Relaxed structures from a DFT study of a Si dangling bond (backed by two Si and one Ge) near the interface of HfO2/SiO2 on Si0.5Ge0.5(001) strained to Si

They can include metastable forms and reference structures, such as a clean host or a free molecule. Learned potentials proposed many of the starting structures, and made any amorphous part.

A reaction's end (Ge40H5Hf33O130Si82, net moment 1 μB), relaxed in r2SCAN:
290
Lattice="10.8885 0 0 0 10.8885 0 1.0953 -0.3708 38.3968" pbc="T T T"
O 2.836 2.728 0.008
O 8.312 8.094 0.058
Si 9.462 9.24 0.147
Si 4.027 3.834 0.171
Si 1.997 7.059 0.237
Si 1.599 1.702 0.276
Si 4.053 9.447 0.256
Si 9.016 3.518 0.446
Si 7.196 6.952 0.352
Si 7.425 1.723 0.451
Si 0.21 8.081 1.438
Si 2.824 0.073 1.525
Si 8.462 -0.009 1.584
Si 5.613 2.709 1.559
Ge 10.934 2.787 1.63
Si 3.021 5.471 1.575
Ge 5.598 8.208 1.552
Si 8.277 5.361 1.666
Si 4.231 1.359 2.939
Si 9.746 6.751 2.919
Ge 1.525 9.49 2.898
Ge 1.527 4.176 2.961
Ge 4.303 6.82 3.038
Ge 7.008 9.569 2.97
Ge 9.736 1.306 3.091
Ge 6.906 4.055 3.067
Si 2.885 2.728 4.31
Si 8.377 8.13 4.299
Si 5.572 0.001 4.359
Si 8.345 2.712 4.415
Si 0.152 5.465 4.404
Si 2.908 8.201 4.365
Ge 0.237 10.823 4.449
Ge 5.615 5.46 4.503
Ge 6.97 1.338 5.766
Ge 1.593 1.388 5.81
Ge 4.166 4.069 5.804
Si 9.707 4.074 5.791
Ge 1.554 6.821 5.76
Ge 7.054 6.846 5.83
Si 4.259 9.528 5.784
Ge 9.661 9.478 5.789
Si 2.939 0.001 7.196
Si 8.341 0 7.175
Ge 5.602 2.718 7.185
Si 11.042 2.712 7.191
Si 8.384 5.426 7.202
Si 2.884 5.483 7.201
Ge 11.062 8.145 7.215
Si 5.606 8.175 7.195
Si 9.683 1.344 8.571
Ge 4.256 1.364 8.636
Ge 1.54 4.093 8.576
Ge 6.984 4.094 8.605
Si 4.261 6.798 8.586
Ge 9.686 6.788 8.65
Ge 1.556 9.543 8.606
Ge 7.01 9.523 8.588
Ge 5.668 0.01 10.038
Si 10.994 -0.03 9.967
Si 8.332 2.682 9.973
Si 2.935 2.795 9.996
Si 5.587 5.439 9.996
Si 2.937 8.16 9.977
Si 8.348 8.184 10.036
Ge 11.071 5.423 10.061
Ge 1.538 1.358 11.239
Si 4.29 4.104 11.45
Ge 9.614 4.053 11.41
Ge 1.583 6.842 11.427
Ge 6.963 6.794 11.392
Ge 4.29 9.504 11.412
Si 9.677 9.53 11.447
Ge 7.027 1.377 11.502
Si 2.916 0.075 12.647
Ge 11.039 2.628 12.708
Si 2.967 5.501 12.822
Si 8.294 5.454 12.819
Si 11.05 8.178 12.805
Si 8.331 -0.061 12.916
Si 5.615 2.735 12.879
Ge 5.66 8.16 12.911
Ge 1.544 4.064 14.017
Ge 1.609 9.598 14.043
Si 4.237 1.302 14.156
Si 9.687 6.809 14.163
Ge 9.738 1.276 14.26
Ge 6.958 4.11 14.316
Ge 4.2 6.866 14.38
Ge 7.025 9.511 14.477
Si 2.634 2.501 15.373
Si 10.893 5.212 15.35
Si 0.539 0.182 15.521
Si 8.697 2.969 15.496
Si 3.26 8.78 15.533
Si 5.048 10.429 15.518
Si 5.837 5.761 15.655
Si 8.255 7.822 15.767
O 1.561 1.393 15.924
O 9.811 4.099 15.954
O 7.05 6.769 16.08
H 0.756 5.863 16.445
O 3.098 3.293 16.717
O 8.165 2.206 16.836
H 5.286 0.023 16.909
O 11.206 10.266 16.935
O 2.495 8.675 17.01
O 5.124 5.411 17.075
O 8.948 8.053 17.248
Si 1.295 9.361 17.883
Si 7.877 2.718 18.343
Si 2.616 3.356 18.263
O 6.498 3.56 18.253
O 10.053 5.891 18.324
O 1.093 3.959 18.374
Si 5.325 4.647 18.473
Si 9.809 7.483 18.512
O 11.245 8.227 18.552
O 9.258 3.45 18.823
O 2.699 1.872 18.875
O 3.838 4.188 18.965
Si 10.534 4.473 18.967
O 1.978 10.24 19.057
O 7.472 1.493 19.29
O 5.944 5.583 19.641
Si 2.094 0.756 19.859
O 9.024 7.737 19.942
O 0.598 1.292 20.225
O 6.698 10.069 20.31
O 10.769 4.718 20.538
Si 7.562 0.545 20.581
O 9.16 0.261 20.762
Si 6.418 5.189 21.142
O 2.966 0.593 21.204
Si 10.418 1.039 21.384
O 7.866 4.533 21.394
Si 9.231 7.992 21.537
Hf 6.034 8.801 21.642
O 5.323 4.15 21.777
O 6.42 6.662 21.845
O 10.408 8.949 21.891
O 7.109 1.213 21.972
O 3.294 5.758 21.991
Hf 9.755 4.469 22.148
O 10.059 2.421 22.231
O 4.181 8.234 22.207
O 9.355 6.582 22.393
O 7.897 8.575 22.375
O 2.883 3.147 22.503
Si 3.925 4.366 22.526
O 1.584 7.693 22.476
O 11.066 0.279 22.664
Si 3.049 7.186 22.696
O 5.426 10.281 22.901
Hf 3.18 1.037 23.119
Hf 0.723 9.232 23.442
O 11.326 4.819 23.469
O 2.613 9.956 23.611
Hf 7.622 6.643 23.659
Hf 6.611 0.855 23.86
O 4.937 1.964 23.908
O 1.619 1.814 24.06
O 6.507 5.016 24.146
O 3.875 4.604 24.183
Hf 10.466 1.541 24.286
O 8.44 1.986 24.332
O 8.895 4.87 24.274
O 3.383 7.211 24.371
O 5.917 7.623 24.364
Hf 4.471 9.198 24.449
Hf 1.878 3.83 24.498
O 11.496 7.829 24.981
Hf 10.466 6.032 25.061
O 8.77 7.457 25.114
O 10.667 10.602 25.058
O 6.253 10.153 25.215
Hf 7.538 3.612 25.337
Hf 5.077 5.93 25.31
O 3.748 0.341 25.375
O 11.031 3.08 25.584
O 1.416 5.483 25.792
O 6.614 1.677 25.871
Hf 4.576 2.206 26.044
O 2.749 3.012 26.224
O 5.623 4.017 26.256
Hf 2.19 7.321 26.333
O 3.749 8.777 26.352
O 6.738 6.276 26.65
O 3.795 6.03 26.831
O 8.638 9.771 26.848
O 9.827 5.998 26.937
Hf 6.854 -0.239 27.078
Hf 8.336 7.589 27.109
Hf 10.557 10.424 27.112
O 1.488 0.78 27.171
O 8.031 3.761 27.229
O 1.313 9.122 27.189
Hf 3.053 10.479 27.223
O 9.957 1.456 27.353
Hf 0.973 2.719 27.483
O 4.723 0.894 27.672
O 6.526 8.821 27.874
Hf 6.546 4.919 28.218
O 10.007 7.945 28.349
O 1.978 6.907 28.392
O 7.299 1.138 28.512
O 10.421 3.917 28.533
O 2.275 3.795 28.642
Hf 8.91 2.496 28.699
O 4.941 3.675 28.78
Hf 3.415 5.475 28.814
O 8.06 6.171 28.878
Hf 9.992 5.858 29.081
O 5.26 6.394 29.169
O 2.803 9.727 29.184
O 10.654 10.336 29.196
Hf 0.869 8.514 29.301
Hf 5.633 1.883 29.531
O 0.955 1.875 29.669
O 7.336 3.473 29.728
Hf 5.801 8.335 29.703
O 5.443 10.497 29.979
O 3.76 1.517 30.213
O 11.106 6.94 30.441
Hf 2.387 2.978 30.526
O 9.309 1.877 30.593
O 2.932 5.123 30.698
O 7.418 8.21 30.68
Hf 3.636 10.375 30.835
Hf 10.933 0.493 30.905
O 9.58 4.654 31.097
O 4.436 8.48 31.196
O 0.958 9.366 31.208
O 5.89 2.5 31.566
Hf 7.967 3.245 31.716
O 1.981 0.866 31.914
O 1.099 3.691 31.995
Si 7.752 8.412 32.248
Si 10.619 4.499 32.318
O 3.548 3.395 32.381
O 7.11 4.928 32.391
O 9.211 7.849 32.514
Hf 11.204 7.875 32.468
O 9.92 0.098 32.599
O 2.435 7.226 32.585
O 7.501 9.961 32.614
Si 4.868 2.609 32.84
Hf 2.559 5.197 32.778
O 7.853 1.715 32.957
O 11.278 5.822 32.96
O 3.246 9.849 33.01
O 6.543 7.598 33.068
Si 8.445 0.249 33.241
O 4.288 1.13 33.212
O 4.768 5.953 33.244
Si 2.776 0.486 33.307
Hf 4.111 7.967 33.257
O 9.821 3.586 33.434
Si 6.417 5.943 33.404
O 5.463 3.325 34.181
O 11.211 8.748 34.25
O 1.932 0.8 34.611
O 2.514 5.213 34.739
O 7.236 5.838 34.813
O 8.285 0.05 34.861
Si 10.012 3.417 35.098
O 3.507 7.642 35.124
O 11.53 2.876 35.49
O 8.809 2.481 35.598
O 9.319 7.44 35.57
O 3.508 2.532 35.661
Si 5.135 2.787 35.705
O 9.665 4.888 35.654
Si 2.536 6.479 35.742
Si 10.801 8.146 35.682
O 6.21 1.55 35.821
Si 1.985 1.932 35.781
Si 8.52 6.048 35.799
Si 7.821 1.216 35.88
O 11.914 7.015 36.006
O 5.473 3.771 36.965
O 10.841 9.197 36.95
O 1.927 1.172 37.211
O 2.963 5.915 37.203
O 7.871 5.985 37.285
O 8.119 0.728 37.381
H 5.761 9.638 37.42
H 11.374 5.653 37.556
H 11.325 5.202 38.146
O 4.027 7.965 38.223

A reaction's end (Ge40H5Hf33O130Si82, net moment 1 μB), relaxed in r2SCAN:
290
Lattice="10.8885 0 0 0 10.8885 0 1.0953 -0.3708 38.3968" pbc="T T T"
O 2.831 2.739 0.021
O 8.149 8.243 0.012
Si 9.422 9.253 0.11
Si 4.032 3.837 0.17
Si 2.091 7.076 0.192
Si 1.581 1.723 0.275
Si 7.184 6.981 0.341
Si 4.092 9.475 0.262
Si 7.482 1.793 0.44
H 10.472 6.631 0.358
Si 9.099 3.622 0.452
Si 0.064 7.839 1.232
Si 2.792 0.06 1.511
Si 8.494 0.034 1.584
Si 5.63 2.716 1.558
Si 3.042 5.485 1.591
Ge 5.595 8.212 1.584
Ge 0.059 2.793 1.677
Si 8.291 5.426 1.692
Si 4.223 1.356 2.923
Ge 1.48 9.444 2.859
Ge 1.535 4.202 2.974
Si 9.716 6.781 3.003
Ge 7.025 9.599 2.965
Ge 9.746 1.32 3.122
Ge 6.905 4.086 3.059
Ge 4.3 6.836 3.067
Si 2.894 2.738 4.309
Si 8.368 8.174 4.348
Si 5.571 0.014 4.355
Si 8.343 2.737 4.424
Si 0.159 5.481 4.431
Si 2.895 8.233 4.371
Ge 5.619 5.464 4.517
Ge 0.236 10.81 4.451
Ge 1.597 1.391 5.806
Ge 6.963 1.357 5.767
Ge 4.166 4.077 5.815
Si 9.71 4.088 5.806
Ge 1.557 6.843 5.775
Ge 7.044 6.861 5.849
Si 4.263 9.543 5.791
Ge 9.662 9.508 5.826
Si 2.942 0.015 7.203
Si 8.335 0.03 7.194
Ge 5.601 2.731 7.199
Si 11.042 2.716 7.197
Si 8.385 5.441 7.215
Si 2.883 5.495 7.211
Si 5.598 8.189 7.212
Ge 11.061 8.157 7.235
Ge 4.257 1.375 8.647
Si 9.683 1.362 8.587
Ge 1.54 4.1 8.581
Ge 6.986 4.107 8.615
Si 4.258 6.808 8.6
Ge 7.01 9.537 8.599
Ge 1.559 9.557 8.616
Ge 9.686 6.799 8.664
Si 10.993 -0.02 9.978
Si 8.332 2.698 9.988
Si 2.935 2.805 10.005
Si 5.586 5.449 10.007
Si 2.935 8.171 9.99
Si 8.348 8.197 10.048
Ge 5.667 0.02 10.05
Ge 11.071 5.43 10.071
Ge 1.537 1.368 11.248
Ge 9.615 4.066 11.424
Ge 1.582 6.85 11.437
Ge 6.962 6.805 11.402
Ge 4.29 9.513 11.423
Ge 7.027 1.386 11.511
Si 4.29 4.113 11.459
Si 9.678 9.539 11.458
Si 2.915 0.084 12.656
Ge 11.038 2.637 12.719
Si 2.966 5.508 12.832
Si 8.293 5.465 12.83
Si 11.049 8.186 12.815
Si 8.33 -0.053 12.927
Si 5.615 2.743 12.888
Ge 5.66 8.169 12.922
Ge 1.544 4.071 14.027
Ge 1.61 9.605 14.05
Si 4.237 1.309 14.165
Si 9.687 6.817 14.175
Ge 9.739 1.283 14.268
Ge 6.959 4.118 14.324
Ge 4.2 6.873 14.387
Ge 7.024 9.519 14.488
Si 2.633 2.506 15.38
Si 10.892 5.219 15.36
Si 0.539 0.187 15.529
Si 8.697 2.975 15.503
Si 3.26 8.785 15.539
Si 5.047 10.436 15.527
Si 5.836 5.766 15.663
Si 8.253 7.828 15.776
O 1.56 1.397 15.932
O 9.81 4.105 15.962
O 7.047 6.775 16.088
H 0.757 5.869 16.454
O 3.1 3.296 16.724
O 8.163 2.208 16.84
H 5.285 0.03 16.918
O 11.206 10.268 16.942
O 2.494 8.674 17.014
O 5.123 5.411 17.08
O 8.948 8.056 17.256
Si 1.295 9.361 17.889
Si 7.874 2.717 18.348
Si 2.615 3.357 18.269
O 6.493 3.556 18.258
O 10.052 5.891 18.327
O 1.091 3.957 18.375
Si 5.323 4.646 18.478
Si 9.809 7.482 18.518
O 11.244 8.227 18.557
O 9.255 3.45 18.827
O 2.702 1.872 18.879
O 3.836 4.191 18.971
Si 10.533 4.472 18.97
O 1.981 10.239 19.06
O 7.471 1.49 19.293
O 5.946 5.583 19.642
Si 2.098 0.755 19.863
O 9.022 7.733 19.945
O 0.602 1.29 20.227
O 6.701 10.063 20.309
O 10.771 4.717 20.54
Si 7.565 0.539 20.581
O 9.163 0.256 20.756
Si 6.42 5.185 21.143
O 2.972 0.589 21.206
Si 10.419 1.034 21.384
O 7.869 4.527 21.392
Si 9.232 7.987 21.54
Hf 6.036 8.796 21.643
O 5.325 4.145 21.774
O 6.424 6.657 21.845
O 10.411 8.943 21.89
O 7.115 1.204 21.974
O 3.296 5.752 21.988
Hf 9.756 4.462 22.15
O 10.059 2.415 22.231
O 4.183 8.227 22.203
O 9.357 6.576 22.394
O 7.9 8.571 22.378
O 2.887 3.14 22.501
Si 3.928 4.36 22.523
O 1.587 7.687 22.473
O 11.066 0.272 22.663
Si 3.052 7.179 22.692
O 5.426 10.276 22.901
Hf 3.187 1.03 23.121
Hf 0.726 9.226 23.441
O 11.33 4.811 23.467
O 2.616 9.949 23.61
Hf 7.625 6.637 23.66
Hf 6.615 0.847 23.863
O 4.942 1.959 23.911
O 1.622 1.806 24.056
O 6.51 5.008 24.14
O 3.877 4.599 24.179
Hf 10.468 1.532 24.286
O 8.443 1.979 24.332
O 8.898 4.863 24.272
O 3.386 7.205 24.368
O 5.92 7.617 24.363
Hf 4.473 9.191 24.449
Hf 1.881 3.821 24.496
O 11.501 7.821 24.979
Hf 10.47 6.026 25.058
O 8.775 7.452 25.111
O 10.67 10.592 25.056
O 6.257 10.144 25.215
Hf 7.541 3.605 25.334
Hf 5.08 5.922 25.305
O 3.753 0.333 25.374
O 11.035 3.071 25.581
O 1.42 5.475 25.789
O 6.619 1.667 25.873
Hf 4.581 2.197 26.047
O 2.754 3.003 26.22
O 5.627 4.009 26.25
Hf 2.195 7.312 26.33
O 3.754 8.769 26.351
O 6.743 6.265 26.641
O 3.799 6.02 26.827
O 8.639 9.765 26.845
O 9.829 5.988 26.931
Hf 6.854 -0.249 27.08
Hf 8.338 7.582 27.105
Hf 10.558 10.413 27.111
O 1.491 0.769 27.165
O 8.036 3.751 27.227
O 1.317 9.113 27.187
Hf 3.056 10.469 27.222
O 9.961 1.447 27.351
Hf 0.976 2.708 27.478
O 4.729 0.88 27.671
O 6.532 8.806 27.87
Hf 6.55 4.908 28.212
O 10.011 7.94 28.34
O 1.985 6.898 28.39
O 7.306 1.127 28.513
O 10.428 3.906 28.523
O 2.28 3.784 28.637
Hf 8.916 2.488 28.699
O 4.946 3.656 28.768
Hf 3.417 5.465 28.81
O 8.061 6.167 28.869
Hf 9.993 5.847 29.073
O 5.265 6.378 29.164
O 2.805 9.718 29.182
O 10.657 10.328 29.194
Hf 0.872 8.505 29.296
Hf 5.64 1.874 29.528
O 0.964 1.859 29.664
O 7.338 3.462 29.725
Hf 5.809 8.318 29.701
O 5.452 10.477 29.974
O 3.77 1.5 30.213
O 11.109 6.928 30.43
Hf 2.397 2.961 30.518
O 9.318 1.872 30.593
O 2.95 5.102 30.696
O 7.424 8.199 30.683
Hf 3.647 10.358 30.831
Hf 10.939 0.482 30.906
O 9.576 4.658 31.056
O 4.439 8.459 31.188
O 0.956 9.354 31.204
O 5.889 2.5 31.562
Hf 7.969 3.233 31.717
O 1.986 0.853 31.918
O 1.094 3.681 31.965
Si 10.615 4.494 32.273
Si 7.753 8.395 32.252
O 3.54 3.372 32.389
O 7.118 4.916 32.398
O 9.212 7.831 32.517
Hf 11.205 7.858 32.457
O 9.92 0.087 32.598
O 2.434 7.204 32.565
O 7.503 9.941 32.628
Si 4.869 2.595 32.838
Hf 2.552 5.177 32.771
O 7.842 1.694 32.947
O 11.273 5.803 32.94
O 3.256 9.831 32.999
O 6.54 7.58 33.066
Si 8.446 0.235 33.242
O 4.3 1.111 33.208
O 4.766 5.933 33.249
Si 2.788 0.466 33.305
Hf 4.104 7.944 33.252
O 9.799 3.569 33.37
Si 6.415 5.928 33.409
O 5.469 3.313 34.176
O 11.233 8.708 34.245
O 1.962 0.759 34.625
O 2.489 5.196 34.731
O 7.22 5.831 34.826
O 8.295 0.051 34.865
Si 10.016 3.416 35.034
O 3.469 7.626 35.108
O 11.54 2.863 35.38
O 8.816 2.495 35.564
O 9.678 4.896 35.571
O 9.308 7.438 35.558
O 3.515 2.523 35.653
Si 5.142 2.782 35.702
Si 2.507 6.458 35.739
Si 10.8 8.122 35.678
O 6.225 1.553 35.829
Si 1.986 1.934 35.755
Si 8.527 6.037 35.784
Si 7.838 1.228 35.874
O 11.89 6.981 36.041
O 10.83 9.204 36.918
O 5.47 3.769 36.963
O 1.888 1.236 37.214
O 2.989 5.902 37.188
O 7.918 5.939 37.289
O 8.169 0.777 37.38
H 10.669 3.65 37.509
H 5.842 9.7 37.465
O 4.129 7.957 38.151

A reaction's end (Ge40H5Hf33O130Si82, net moment 1 μB), relaxed in HSE06:
290
Lattice="10.8885 0 0 0 10.8885 0 1.0953 -0.3708 38.3968" pbc="T T T"
O 2.838 2.721 0.03
O 8.313 8.094 0.081
Si 4.025 3.828 0.182
Si 1.996 7.063 0.241
Si 9.462 9.236 0.158
Si 1.603 1.696 0.288
Si 4.048 9.451 0.264
Si 7.195 6.956 0.362
Si 7.421 1.723 0.466
Si 9.01 3.517 0.464
Si 0.209 8.078 1.445
Si 2.826 0.074 1.537
Si 8.461 -0.011 1.589
Si 5.61 2.709 1.571
Ge 10.933 2.785 1.635
Si 3.017 5.471 1.575
Ge 5.594 8.21 1.557
Si 8.276 5.365 1.675
Si 4.23 1.359 2.948
Si 9.746 6.751 2.925
Ge 1.523 9.489 2.902
Ge 1.525 4.179 2.962
Ge 4.3 6.818 3.04
Ge 7.005 9.57 2.974
Ge 9.733 1.305 3.094
Ge 6.905 4.056 3.072
Si 2.883 2.729 4.311
Si 8.376 8.129 4.299
Si 5.57 0.002 4.362
Si 8.345 2.714 4.416
Si 0.149 5.464 4.407
Si 2.907 8.203 4.367
Ge 5.613 5.461 4.507
Ge 0.236 10.823 4.452
Ge 6.969 1.339 5.766
Ge 1.591 1.39 5.811
Ge 4.162 4.071 5.806
Si 9.705 4.074 5.792
Ge 1.552 6.822 5.76
Ge 7.053 6.848 5.832
Si 4.257 9.529 5.785
Ge 9.658 9.479 5.79
Si 2.938 0.002 7.195
Si 8.341 0.003 7.174
Ge 5.599 2.719 7.183
Si 11.038 2.714 7.19
Si 8.384 5.426 7.201
Si 2.882 5.486 7.201
Ge 11.059 8.145 7.213
Si 5.603 8.177 7.193
Si 9.681 1.346 8.568
Ge 4.253 1.367 8.635
Ge 1.537 4.095 8.573
Ge 6.982 4.095 8.602
Si 4.259 6.8 8.583
Ge 9.685 6.789 8.649
Ge 1.554 9.544 8.603
Ge 7.008 9.526 8.585
Ge 5.667 0.013 10.035
Si 10.99 -0.028 9.961
Si 8.33 2.683 9.969
Si 2.934 2.8 9.992
Si 5.583 5.441 9.989
Si 2.937 8.163 9.972
Si 8.347 8.188 10.031
Ge 11.071 5.425 10.06
Ge 1.535 1.36 11.231
Si 4.287 4.109 11.443
Ge 9.611 4.055 11.406
Ge 1.583 6.846 11.423
Ge 6.958 6.798 11.383
Ge 4.29 9.506 11.409
Si 9.675 9.533 11.439
Ge 7.026 1.38 11.499
Si 2.916 0.081 12.639
Ge 11.035 2.627 12.701
Si 2.971 5.507 12.816
Si 8.291 5.461 12.808
Si 11.045 8.182 12.795
Si 8.33 -0.062 12.909
Si 5.609 2.74 12.87
Ge 5.661 8.162 12.906
Ge 1.544 4.068 14.003
Ge 1.608 9.602 14.03
Si 4.233 1.307 14.147
Si 9.681 6.815 14.152
Ge 9.734 1.276 14.254
Ge 6.953 4.118 14.3
Ge 4.201 6.872 14.378
Ge 7.025 9.511 14.469
Si 10.884 5.215 15.329
Si 2.631 2.506 15.363
Si 0.541 0.187 15.509
Si 8.689 2.975 15.48
Si 3.262 8.789 15.519
Si 5.048 10.434 15.5
Si 5.843 5.767 15.651
Si 8.255 7.825 15.763
O 1.558 1.399 15.903
O 9.8 4.105 15.924
O 7.053 6.773 16.072
H 0.739 5.86 16.432
O 3.084 3.294 16.71
O 8.152 2.223 16.823
H 5.288 0.023 16.891
O 11.216 10.275 16.924
O 2.505 8.69 16.999
O 5.14 5.404 17.07
O 8.953 8.057 17.24
Si 1.305 9.373 17.87
Si 7.877 2.724 18.332
Si 2.607 3.367 18.255
O 6.489 3.55 18.267
O 10.065 5.909 18.325
O 1.09 3.977 18.371
Si 5.324 4.644 18.47
Si 9.819 7.498 18.505
O 11.252 8.242 18.535
O 9.251 3.472 18.798
O 2.681 1.888 18.874
O 3.833 4.194 18.948
Si 10.531 4.486 18.961
O 1.985 10.251 19.045
O 7.497 1.493 19.28
O 5.939 5.577 19.64
Si 2.087 0.764 19.851
O 9.043 7.756 19.936
O 0.587 1.278 20.222
O 6.693 10.08 20.299
O 10.75 4.711 20.534
Si 7.559 0.55 20.574
O 9.151 0.262 20.776
Si 6.404 5.193 21.144
O 2.959 0.612 21.195
Si 10.412 1.039 21.386
O 7.848 4.541 21.409
Si 9.228 7.994 21.534
Hf 6.027 8.804 21.625
O 5.306 4.165 21.782
O 6.403 6.667 21.84
O 10.393 8.947 21.925
O 7.095 1.219 21.959
O 3.283 5.774 22.002
Hf 9.742 4.473 22.148
O 10.057 2.421 22.23
O 4.182 8.244 22.21
O 9.343 6.581 22.382
O 7.885 8.566 22.357
O 2.874 3.167 22.512
Si 3.914 4.384 22.534
O 1.588 7.716 22.48
O 11.062 0.285 22.666
Si 3.048 7.204 22.702
O 5.446 10.27 22.903
Hf 3.162 1.052 23.109
O 11.304 4.818 23.475
Hf 0.725 9.246 23.452
O 2.621 9.973 23.607
Hf 7.611 6.649 23.652
Hf 6.606 0.864 23.849
O 4.919 1.953 23.9
O 1.607 1.832 24.05
O 3.868 4.618 24.187
O 6.5 5.026 24.156
Hf 10.462 1.556 24.282
O 8.432 1.998 24.33
O 8.883 4.881 24.271
O 3.381 7.228 24.373
O 5.913 7.625 24.374
Hf 1.869 3.844 24.505
Hf 4.473 9.209 24.451
O 11.491 7.841 24.985
Hf 10.455 6.045 25.058
O 8.761 7.454 25.109
O 10.667 10.623 25.062
O 6.248 10.172 25.219
Hf 7.528 3.623 25.343
Hf 5.074 5.936 25.32
O 3.739 0.348 25.389
O 11.031 3.081 25.589
O 1.406 5.499 25.783
O 6.602 1.693 25.853
Hf 4.566 2.206 26.033
O 2.741 3.019 26.22
O 5.614 4.024 26.262
Hf 2.186 7.332 26.337
O 3.738 8.79 26.351
O 6.731 6.283 26.659
O 3.785 6.044 26.836
O 8.64 9.779 26.848
O 9.819 6.01 26.935
Hf 6.857 -0.229 27.078
Hf 8.334 7.593 27.109
Hf 10.559 10.44 27.116
O 1.486 0.787 27.184
O 8.016 3.767 27.238
O 1.311 9.133 27.198
Hf 3.05 10.486 27.234
O 9.96 1.468 27.368
Hf 0.967 2.724 27.49
O 4.721 0.912 27.67
O 6.535 8.838 27.882
Hf 6.544 4.931 28.227
O 10.007 7.945 28.348
O 1.972 6.913 28.392
O 7.29 1.154 28.505
O 10.414 3.927 28.536
O 2.272 3.798 28.646
Hf 8.903 2.508 28.705
O 4.941 3.697 28.799
Hf 3.411 5.481 28.817
O 8.06 6.183 28.878
Hf 9.992 5.872 29.074
O 5.25 6.413 29.171
O 2.803 9.732 29.195
O 10.655 10.338 29.195
Hf 0.865 8.522 29.303
Hf 5.627 1.893 29.532
O 0.95 1.884 29.685
O 7.332 3.478 29.737
Hf 5.803 8.351 29.71
O 5.436 10.506 29.971
O 3.76 1.526 30.219
O 11.098 6.947 30.44
Hf 2.385 2.987 30.532
O 9.295 1.873 30.59
O 2.92 5.123 30.698
O 7.414 8.23 30.694
Hf 3.638 10.387 30.842
Hf 10.925 0.496 30.907
O 9.584 4.636 31.125
O 4.449 8.502 31.21
O 0.94 9.369 31.209
O 5.893 2.495 31.576
Hf 7.965 3.248 31.723
O 1.98 0.861 31.919
O 1.111 3.695 32.011
Si 10.629 4.493 32.339
Si 7.757 8.424 32.257
O 3.559 3.409 32.376
O 7.111 4.927 32.411
O 9.214 7.861 32.515
Hf 11.204 7.875 32.471
O 9.921 0.108 32.604
O 2.445 7.232 32.587
O 7.508 9.969 32.633
Si 4.867 2.611 32.844
Hf 2.565 5.205 32.781
O 7.866 1.723 32.968
O 11.29 5.824 32.955
O 3.249 9.858 33.014
O 6.556 7.603 33.078
O 4.277 1.137 33.209
Si 8.453 0.258 33.252
Si 2.772 0.489 33.312
O 4.782 5.971 33.259
Hf 4.116 7.975 33.265
Si 6.429 5.953 33.417
O 9.851 3.588 33.468
O 5.453 3.317 34.19
O 11.211 8.733 34.262
O 1.933 0.805 34.616
O 2.52 5.232 34.74
O 7.246 5.847 34.824
O 8.294 0.059 34.871
Si 10.028 3.415 35.127
O 3.509 7.657 35.129
O 11.542 2.873 35.523
O 8.829 2.474 35.618
O 9.33 7.431 35.587
O 3.514 2.518 35.677
Si 5.138 2.778 35.714
O 9.664 4.881 35.684
Si 2.544 6.491 35.747
Si 10.808 8.139 35.696
O 6.223 1.554 35.823
Si 1.992 1.923 35.798
Si 8.525 6.046 35.816
Si 7.831 1.22 35.892
O 1.035 7.017 36.025
O 5.472 3.755 36.978
O 10.842 9.189 36.963
O 1.94 1.156 37.221
O 2.977 5.929 37.205
O 7.87 5.992 37.297
O 8.114 0.737 37.395
H 5.751 9.641 37.426
H 11.42 5.628 37.606
H 11.348 5.212 38.221
O 4.016 7.977 38.243
